Relaxed crystal structures

MgHfO3 (R-3), relaxed in r2SCAN:
{"group": "R-3", "cell": {"a": 5.303, "c": 14.121}, "sites": [["Mg", "6c", 0, 0, 0.355], ["Hf", "6c", 0, 0, 0.1436], ["O", "18f", 0.3028, 0.0056, 0.2487]]}

MgHfO3 (R3c), relaxed in r2SCAN:
{"group": "R3c", "cell": {"a": 5.262, "c": 14.206}, "sites": [["Mg", "6a", 0, 0, 0], ["Hf", "6a", 0, 0, 0.2106], ["O", "18b", 0.0345, 0.3618, 0.2739]]}

MgHfO3 (R3c), relaxed in PBE0:
{"group": "R3c", "cell": {"a": 5.265, "c": 14.211}, "sites": [["Mg", "6a", 0, 0, 0], ["Hf", "6a", 0, 0, 0.2106], ["O", "18b", 0.0351, 0.3617, 0.2746]]}

ZnHfO3 (R3c), relaxed in r2SCAN:
{"group": "R3c", "cell": {"a": 5.283, "c": 14.327}, "sites": [["Zn", "6a", 0, 0, 0], ["Hf", "6a", 0, 0, 0.2188], ["O", "18b", 0.033, 0.3534, 0.2887]]}

MgHfO3 (Pnma), relaxed in r2SCAN:
{"group": "Pnma", "cell": {"a": 5.463, "b": 7.789, "c": 5.299}, "sites": [["Mg", "4c", 0.0385, 0.25, 0.5027], ["Hf", "4a", 0, 0, 0], ["O", "4c", 0.4188, 0.25, 0.6317], ["O", "8d", 0.1745, 0.5705, 0.6692]]}

CaHfO3 (R3c), relaxed in r2SCAN:
{"group": "R3c", "cell": {"a": 5.629, "c": 14.219}, "sites": [["Ca", "6a", 0, 0, 0], ["Hf", "6a", 0, 0, 0.2267], ["O", "18b", 0.0783, 0.3467, 0.298]]}

MgHfO3 (Pna21), relaxed in r2SCAN:
{"group": "Pna2_1", "cell": {"a": 5.433, "b": 5.27, "c": 7.674}, "sites": [["Mg", "4a", 0.9731, -0.0028, 0.886], ["Hf", "4a", 0.0321, 0.5041, 0.1122], ["O", "4a", 0.0935, 0.3607, 0.8449], ["O", "4a", 0.893, 0.1468, 0.1496], ["O", "4a", 0.2526, 0.7965, -0.0004]]}
